Relaxed surfaces of AgLa11Ta4O28 (P2/m)

Miller indices refer to the conventional cell with roughly a = 7.6 Å, b = 11.1 Å, c = 7.7 Å, beta = 90.1°. A slab's termination, or an adsorbate's site, needn't be the most stable one. Unless it was free, the lattice is the bulk crystal's, which may come from another functional.

A (011) slab (2 Ag, 22 La, 56 O and 8 Ta atoms), relaxed in r2SCAN with the first 35 atoms held:
88
Lattice="7.6369 0 0 -0.0481 13.4993 0 0 0 28.2423" pbc="T T F"
O 2.351 3.43 11.976
O 1.35 10.218 11.995
La 2.241 12.486 12.322
La 1.489 5.735 12.444
Ta 3.794 2.165 12.549
La 7.613 2.165 12.549
La 3.77 8.915 12.549
Ta 7.589 8.915 12.549
La 6.052 12.096 12.655
La 5.299 5.345 12.777
O 5.238 0.901 13.123
O 6.191 7.612 13.103
O 3.966 11.209 13.293
O 2.351 1.177 13.525
O 7.42 4.467 13.583
O 1.35 7.931 13.567
O 4.327 3.246 14.121
O 7.042 9.995 14.121
O 2.497 5.336 14.576
O 1.308 12.076 14.655
O 3.966 8.787 14.957
O 7.42 2.305 15.069
O 6.185 12.413 15.145
O 5.044 5.74 15.165
La 5.299 1.239 15.599
La 6.052 7.874 15.556
Ta 3.77 4.331 15.7
Ag 7.589 4.331 15.7
La 3.746 11.08 15.7
Ta 7.565 11.08 15.7
La 1.489 0.788 15.844
La 2.241 7.423 15.801
O 2.497 2.921 16.236
O 0.121 6.356 16.331
O 1.308 9.748 16.255
O 4.336 12.266 7.835
O 6.263 7.467 8.376
O 4.368 1.719 8.645
O 1.616 7.518 8.723
O 1.945 0.378 8.783
O 0.495 4.847 8.994
O 3.822 4.525 9.065
O 0.105 11.458 9.105
Ta 3.776 13.442 9.148
La 5.427 10.708 9.235
Ta -0.016 6.658 9.336
La 2.262 2.848 9.44
La 5.904 3.481 9.355
La 4.041 6.779 9.357
Ag -0.019 13.444 9.491
La 1.686 9.865 9.615
O 0.002 1.963 9.975
O 3.814 9.061 10
O 5.668 12.955 10.111
O 3.289 11.788 10.234
O 6.206 5.787 10.512
O 3.367 1.043 11.004
O 0.443 7.711 10.993
O 6.228 9.909 11.491
O 5.288 3.183 11.592
O 3.513 6.646 11.712
O 0.16 13.448 12.124
O 3.544 13.361 16.49
O 6.056 10.075 16.653
O 4.982 3.385 16.88
O 3.166 5.573 17.223
O 0.413 12.075 17.292
O 6.321 0.775 17.759
O 0.02 4.042 17.762
O 5.183 7.344 17.786
O 3.544 10.918 18.097
O 1.501 0.992 18.223
La 2.197 3.25 18.544
La 7.283 6.305 18.728
La 1.442 10.167 18.742
Ta 3.73 6.421 18.922
La 5.357 9.661 18.865
La 3.48 13.264 18.855
La 5.964 2.752 19.033
Ta 7.49 13.275 19.033
O 7.46 8.529 19.121
O 3.258 8.215 19.341
O 3.896 2.001 19.445
O 6.201 11.912 19.43
O 2.101 5.598 19.542
O 5.141 5.444 19.701
O 1.44 12.28 19.755
O 7.206 1.158 20.233

A (011) slab (2 Ag, 22 La, 56 O and 8 Ta atoms), relaxed in r2SCAN with the first 35 atoms held:
88
Lattice="7.6369 0 0 -0.0481 13.4993 0 0 0 27.788" pbc="T T F"
La 2.241 12.486 11.867
La 1.489 5.735 11.989
Ta 3.794 2.165 12.095
La 7.613 2.165 12.095
La 3.77 8.915 12.095
Ta 7.589 8.915 12.095
La 6.052 12.096 12.2
La 5.299 5.345 12.323
O 6.191 7.612 12.649
O 5.238 0.901 12.668
O 3.966 11.209 12.838
O 2.351 1.177 13.07
O 7.42 4.467 13.128
O 1.35 7.931 13.113
O 4.327 3.246 13.667
O 7.042 9.995 13.666
O 2.497 5.336 14.121
O 1.308 12.076 14.2
O 3.966 8.787 14.502
O 7.42 2.305 14.614
O 5.044 5.74 14.71
O 6.185 12.413 14.691
La 5.299 1.239 15.144
La 6.052 7.874 15.102
Ta 3.77 4.331 15.245
Ag 7.589 4.331 15.245
La 3.746 11.08 15.245
Ta 7.565 11.08 15.245
La 2.241 7.423 15.346
La 1.489 0.788 15.389
O 2.497 2.921 15.781
O 1.308 9.748 15.8
O 0.121 6.356 15.877
O 3.526 13.374 15.988
O 6.185 10.085 16.29
O 4.336 12.102 7.56
O 7.365 5.134 7.725
O 2.47 0.752 8.004
O 6.185 7.911 8.101
Ag 1.043 12.743 8.199
O 1.598 7.216 8.329
O 0.004 11.012 8.324
O 5.385 1.269 8.385
O 3.812 4.512 8.555
Ta 4.107 0.014 8.74
La 5.453 10.447 8.735
Ta 7.396 6.665 8.75
La 5.978 3.531 8.875
La 3.961 6.748 8.914
La 2.28 2.898 9.078
La 1.463 9.487 9.111
O 3.681 9.085 9.534
O 0.302 3.165 10.01
O 6.193 5.806 10.016
O 4.483 12.264 10.184
O 3.315 1.124 10.464
O 0.396 7.703 10.529
O 6.258 9.911 11.029
O 5.312 3.146 11.162
O 3.531 6.658 11.231
O 1.446 10.112 11.415
O 2.589 3.593 11.479
O 0.179 13.408 11.469
O 5.022 3.319 16.377
O 3.171 5.381 16.781
O 0.439 12.129 16.814
O 6.451 0.843 17.217
O 4.851 7.584 17.198
O 0.118 4.048 17.285
O 2.077 7.706 17.713
O 3.514 10.88 17.656
O 1.561 1.002 17.782
La 2.322 3.318 18.112
La 1.38 10.047 18.182
La 0.111 6.409 18.312
La 3.497 13.217 18.414
La 6.024 2.891 18.534
Ta 3.74 6.568 18.508
Ta 7.508 13.316 18.544
La 5.31 9.627 18.558
O 3.998 1.955 18.927
O 5.192 5.369 18.905
O 7.33 8.597 18.888
O 6.065 12.12 18.947
O 2.184 5.495 19.212
O 1.394 12.273 19.27
O 7.306 1.259 19.717
O 3.953 8.007 19.682

A (110) slab (2 Ag, 22 La, 56 O and 8 Ta atoms), relaxed in r2SCAN with the first 35 atoms held:
88
Lattice="7.6462 0 0 0.048 13.4941 0 0 0 28.2362" pbc="T T F"
O 7.321 4.091 11.958
La 5.796 5.933 11.988
La 5.874 12.743 12.022
Ta 0.024 2.161 12.181
Ta 3.847 2.161 12.181
Ta 0.048 8.908 12.181
Ta 3.871 8.908 12.181
La 1.868 5.073 12.34
O 0.373 0.231 12.403
La 1.946 11.883 12.373
O 0.321 6.972 12.55
O 3.565 6.964 12.518
O 3.594 0.218 12.596
O 5.751 1.853 12.63
O 5.784 8.605 12.622
O 3.594 2.472 14.144
O 0.373 2.647 14.062
O 0.321 9.26 14.12
O 3.565 9.292 14.116
O 5.76 5.653 14.326
O 6.028 12.514 14.438
O 1.934 5.418 14.669
O 1.715 12.311 14.735
La 5.826 3.356 14.842
La 5.796 10.157 14.887
Ag 0 0 15.329
La 3.823 0 15.329
La 0.024 6.747 15.329
La 3.847 6.747 15.329
La 1.898 3.337 15.77
La 1.868 10.138 15.816
O 5.98 1.183 15.923
O 5.76 8.076 15.989
O 1.667 0.98 16.219
O 1.934 7.841 16.332
O 5.73 9.977 8.125
O 5.994 3.379 8.241
O 3.722 6.531 8.235
O 3.695 13.485 8.152
O 1.974 9.785 8.429
O 1.689 3.207 8.497
La 5.654 1.107 8.647
La 5.634 7.753 8.56
La 3.86 4.401 9.04
La 3.85 11.267 8.956
Ag 0.029 4.357 9.069
La 7.643 10.799 9.262
La 1.962 1.084 9.449
La 2.081 7.744 9.432
O 6.146 5.652 9.597
O 5.971 12.483 9.668
O 1.585 5.455 9.925
O 1.836 12.254 10.046
O 4.12 1.829 10.25
O 7.416 8.538 10.221
O 7.337 1.661 10.29
O 4.204 8.479 10.277
O 1.952 2.467 11.723
O 4.101 4.102 11.747
O 1.96 9.219 11.711
O 7.398 10.825 11.814
O 4.178 10.852 11.832
O 4.22 4.488 16.337
O 4.18 11.26 16.334
O 7.424 4.268 16.461
O 7.353 10.599 16.727
O 7.374 6.562 17.804
O 2.024 4.807 17.917
O 2.004 11.531 17.949
O 7.29 13.172 18.039
Ta 3.95 4.506 18.151
Ta 3.948 11.266 18.181
La 5.829 1.462 18.311
O 3.574 2.596 18.314
La 5.847 8.29 18.328
O 3.583 9.394 18.436
O 4.052 13.225 18.359
Ta 0.023 4.575 18.496
O 4.094 6.433 18.493
La 1.705 0.593 18.674
O 0.321 2.612 18.731
La 1.806 7.426 18.71
Ta 7.674 11.252 18.682
O 5.747 4.137 18.836
O 5.698 10.952 18.981
O 0.292 9.315 19.074
O 0.62 5.498 19.96
O 0.796 12.168 20.085

A (001) slab (2 Ag, 22 La, 56 O and 8 Ta atoms), relaxed in r2SCAN with the first 40 atoms held:
88
Lattice="7.6369 0 0 0 11.1252 0 0 0 29.6216" pbc="T T F"
Ta 3.794 0 12
La 7.613 0 12
La 3.794 5.563 12
Ta 7.613 5.563 12
O 2.351 1.367 12.244
O 2.351 9.758 12.244
O 6.233 4.15 12.297
O 6.233 6.975 12.297
O 4.327 0 13.907
La 1.489 3.001 13.935
O 3.575 4.093 13.911
O 0.499 5.563 13.916
O 3.575 7.032 13.911
La 1.489 8.124 13.935
La 5.299 2.491 13.989
La 5.299 8.634 13.989
O 7.42 1.312 14.156
O 7.42 9.813 14.156
O 2.497 1.465 15.466
O 6.191 4.175 15.542
O 6.191 6.95 15.542
O 2.497 9.66 15.466
Ta 3.77 0 15.823
Ag 7.589 0 15.823
La 3.77 5.563 15.823
Ta 7.589 5.563 15.823
O 1.35 4.175 16.105
O 1.35 6.95 16.105
O 5.044 1.465 16.18
O 5.044 9.66 16.18
O 0.121 1.312 17.491
O 0.121 9.813 17.491
O 3.213 0 17.739
La 2.241 2.491 17.658
La 6.052 3.001 17.712
O 3.966 4.093 17.735
O 7.042 5.563 17.73
O 3.966 7.032 17.735
La 6.052 8.124 17.712
La 2.241 8.634 17.658
O 2.823 1.509 7.789
O 2.823 9.616 7.789
O 6.343 4.195 7.882
O 6.343 6.93 7.882
Ta 3.782 0 8.216
La 3.494 5.563 8.179
O 1.523 4.278 8.321
Ta 7.579 5.563 8.25
O 1.523 6.847 8.321
O 5.419 1.271 8.351
O 5.419 9.855 8.351
Ag 6.742 0 9.035
La 2.16 2.54 9.853
La 5.997 3.071 9.946
La 5.997 8.054 9.946
La 2.16 8.585 9.853
O 3.276 0 10.033
O 3.931 4.141 9.982
O 3.931 6.984 9.982
O 0.12 1.426 10.079
O 7.079 5.563 10.073
O 0.12 9.699 10.079
O 5.197 1.381 11.709
O 1.364 4.179 11.683
O 1.364 6.946 11.683
O 5.197 9.744 11.709
O 1.112 4.065 19.294
O 1.112 7.061 19.294
O 5.021 1.424 19.361
O 5.021 9.701 19.361
La 0.096 0 19.678
Ta 3.663 0 19.7
Ta 7.49 5.563 19.692
La 3.985 5.563 19.755
O 2.22 1.373 19.919
O 2.22 9.752 19.919
O 6.05 4.197 19.985
O 6.05 6.928 19.985
O 7.38 1.649 21.409
La 1.411 3.214 21.403
La 1.411 7.911 21.403
O 7.38 9.476 21.409
La 5.227 2.317 21.456
O 3.562 3.865 21.474
O 0.542 5.563 21.503
O 3.562 7.26 21.474
La 5.227 8.808 21.456
O 4.246 0 21.555

A (12-1) slab (3 Ag, 33 La, 84 O and 12 Ta atoms), relaxed in r2SCAN with the first 46 atoms held:
132
Lattice="10.7728 0 0 0.0132 15.5335 0 0 0 27.1405" pbc="T T F"
O 9.805 2.776 11.556
O 9.233 8.355 11.702
La 2.478 13.767 11.816
O 1.185 4.424 11.853
O 4.09 11.954 11.987
O 1.195 0.197 12.097
O 8.837 0.251 12.123
O 0.851 11.895 12.127
La 7.858 6.416 12.222
La 2.69 2.093 12.257
Ta 8.076 2.093 12.257
La 2.697 9.859 12.257
Ta 8.083 9.859 12.257
La 8.308 13.303 12.293
O 7.315 3.934 12.391
O 4.185 3.988 12.418
O 4.542 7.824 12.387
O 1.303 7.764 12.527
La 2.915 5.952 12.698
O 4.208 15.295 12.661
O 6.932 11.364 12.813
O 6.348 1.409 12.958
O 7.116 8.642 13.507
O 9.233 10.453 13.747
La 10.515 4.129 13.838
O 6.578 14.187 13.799
O 9.47 6.292 14.038
O 1.195 2.302 14.148
O 8.837 2.274 14.094
O 6.231 6.154 14.101
La 5.135 12.211 14.145
Ta 5.38 0.201 14.198
La 10.766 0.201 14.198
Ta 5.386 7.968 14.198
Ag 10.773 7.968 14.198
O 9.578 13.634 14.249
La 5.638 3.725 14.252
O 4.542 9.782 14.295
O 1.935 13.662 14.302
O 1.303 9.643 14.359
O 4.195 1.749 14.598
O 1.539 5.482 14.65
La 0.258 11.807 14.559
O 3.657 7.294 14.89
O 4.425 14.526 15.438
O 3.84 4.572 15.584
O 3.134 12.238 7.348
O 3.109 4.297 7.525
O 2.103 15.329 7.702
O 2.704 7.586 8.049
La 7.787 2.001 8.056
O 6.749 7.933 8.172
O 6.421 0.15 8.307
La 2.777 2.031 8.305
O 6.684 4.02 8.307
La 2.257 10.165 8.335
O 9.263 0.242 8.387
Ta 2.728 13.706 8.381
Ta 2.688 5.786 8.544
La 8.043 6.015 8.467
O 10.418 11.179 8.525
O 6.95 11.68 8.455
La 7.851 13.785 8.467
O 9.576 7.817 8.627
La 8.165 9.775 8.696
O 9.655 3.56 8.771
O 1.01 5.439 9.241
O 1.568 12.881 9.587
O 3.909 14.243 9.685
O 1.198 2.413 9.868
La 5.199 8.006 9.877
O 3.736 9.847 9.86
O 3.775 5.791 10.037
O 4.087 2.028 10.076
La 10.386 0.427 10.289
Ta 10.685 3.997 10.281
O 6.648 6.096 10.306
O 1.06 9.956 10.334
Ag 5.515 11.705 10.255
Ta 10.717 11.732 10.309
O 9.893 13.515 10.346
O 7.298 1.996 10.418
La 5.65 3.973 10.401
La 0.159 7.629 10.393
O 6.934 13.836 10.509
La 5.641 0.153 10.579
O 9.565 5.526 10.707
O 6.913 9.359 10.737
O 9.047 11.052 10.946
O 6.547 0.567 15.774
La 7.848 9.949 15.795
O 6.547 11.893 15.921
O 1.676 0.148 16.048
O 6.179 8.165 16.007
O 6.93 4.137 16.15
Ta 2.621 13.797 16.13
La 7.95 13.913 16.066
La 2.55 2.492 16.248
O 9.821 4.006 16.197
Ta 2.541 6.043 16.209
La 8.326 6.136 16.224
O 9.54 8.245 16.192
La 2.938 9.587 16.177
O 3.555 12.067 16.155
O 9.494 0.163 16.58
O 9.283 11.838 16.625
O 0.941 13.061 16.717
La 8.099 2.182 16.751
O 1.697 7.606 16.87
Ag 5.379 5.138 16.987
O 1.691 4.715 17.284
O 1.012 10.453 17.277
O 4.595 2.396 17.533
O 4.003 6.425 17.58
La 5.092 0.042 17.76
Ta 10.582 4.052 17.901
O 3.041 14.454 17.927
O 0.872 2.331 17.953
O 6.786 6.089 18.024
O 6.94 9.98 18.035
La 5.483 11.734 17.955
Ta 10.545 11.757 18.02
O 6.532 13.878 17.987
La 0.489 15.378 18.049
O 5.908 2.201 18.146
La 10.705 8.363 18.15
O 4.147 9.781 18.136
O 10.088 5.903 18.194
La 5.669 8.136 18.38
O 9.176 3.115 18.643
O 10.542 13.33 19.038
O 9.927 10.361 19.089

A (12-1) slab (3 Ag, 33 La, 84 O and 12 Ta atoms), relaxed in r2SCAN with the first 46 atoms held:
132
Lattice="10.7728 0 0 0.0132 15.5335 0 0 0 27.1405" pbc="T T F"
O 9.805 2.776 11.556
O 9.233 8.355 11.702
La 2.478 13.767 11.816
O 1.185 4.424 11.853
O 4.09 11.954 11.987
O 1.195 0.197 12.097
O 8.837 0.251 12.123
O 0.851 11.895 12.127
La 7.858 6.416 12.222
La 2.69 2.093 12.257
Ta 8.076 2.093 12.257
La 2.697 9.859 12.257
Ta 8.083 9.859 12.257
La 8.308 13.303 12.293
O 7.315 3.934 12.391
O 4.185 3.988 12.418
O 4.542 7.824 12.387
O 1.303 7.764 12.527
La 2.915 5.952 12.698
O 4.208 15.295 12.661
O 6.932 11.364 12.813
O 6.348 1.409 12.958
O 7.116 8.642 13.507
O 9.233 10.453 13.747
La 10.515 4.129 13.838
O 6.578 14.187 13.799
O 9.47 6.292 14.038
O 1.195 2.302 14.148
O 8.837 2.274 14.094
O 6.231 6.154 14.101
La 5.135 12.211 14.145
Ta 5.38 0.201 14.198
La 10.766 0.201 14.198
Ta 5.386 7.968 14.198
Ag 10.773 7.968 14.198
O 9.578 13.634 14.249
La 5.638 3.725 14.252
O 4.542 9.782 14.295
O 1.935 13.662 14.302
O 1.303 9.643 14.359
O 4.195 1.749 14.598
O 1.539 5.482 14.65
La 0.258 11.807 14.559
O 3.657 7.294 14.89
O 4.425 14.526 15.438
O 3.84 4.572 15.584
O 3.128 12.246 7.346
O 3.108 4.302 7.521
O 2.105 15.337 7.7
La 7.789 2 8.059
O 2.708 7.593 8.055
O 6.75 7.934 8.172
O 6.423 0.145 8.31
La 2.778 2.037 8.306
O 6.687 4.016 8.308
La 2.261 10.167 8.333
O 9.262 0.236 8.39
Ta 2.725 13.713 8.38
Ta 2.688 5.789 8.543
La 8.046 6.017 8.469
O 10.419 11.18 8.525
O 6.939 11.677 8.47
La 7.85 13.782 8.472
O 9.576 7.817 8.631
La 8.168 9.769 8.699
O 9.66 3.551 8.771
O 1.012 5.439 9.241
O 1.562 12.893 9.588
O 3.909 14.244 9.683
O 3.756 9.871 9.849
O 1.202 2.412 9.871
La 5.199 8.007 9.878
O 3.777 5.789 10.034
O 4.09 2.026 10.076
La 10.388 0.43 10.289
Ta 10.687 3.997 10.282
O 6.648 6.096 10.304
O 1.069 9.959 10.33
Ag 5.508 11.708 10.256
Ta 10.717 11.733 10.31
O 9.887 13.514 10.345
O 7.298 1.993 10.419
La 5.651 3.974 10.403
La 0.162 7.63 10.403
O 6.917 13.819 10.51
La 5.64 0.152 10.581
O 9.563 5.524 10.702
O 6.913 9.36 10.734
O 9.049 11.051 10.945
O 6.545 0.57 15.775
La 7.847 9.948 15.808
O 6.544 11.9 15.922
O 6.171 8.17 16.007
O 1.681 0.15 16.051
Ta 2.618 13.794 16.131
La 7.951 13.908 16.069
La 2.539 2.496 16.24
O 9.832 4.004 16.202
O 6.927 4.133 16.152
Ta 2.537 6.045 16.209
La 8.332 6.138 16.227
La 2.927 9.58 16.171
O 3.551 12.066 16.151
O 9.483 8.244 16.29
O 9.499 0.164 16.573
O 9.283 11.84 16.628
La 8.111 2.184 16.738
O 0.939 13.063 16.716
O 1.679 7.6 16.863
Ag 5.378 5.143 16.984
O 1.693 4.708 17.279
O 1.011 10.452 17.292
O 4.608 2.408 17.543
O 3.999 6.429 17.578
La 5.089 0.037 17.754
Ta 10.589 4.043 17.91
O 3.048 14.445 17.928
O 0.892 2.325 17.965
O 6.781 6.091 18.024
O 6.92 9.996 18.041
La 5.463 11.736 17.953
Ta 10.542 11.754 18.027
O 6.528 13.884 17.987
O 4.135 9.779 18.135
La 0.489 15.379 18.051
O 5.906 2.21 18.153
O 10.102 5.883 18.23
La 10.703 8.359 18.184
La 5.665 8.142 18.379
O 9.184 3.088 18.636
O 10.548 13.333 19.04
O 9.919 10.369 19.103
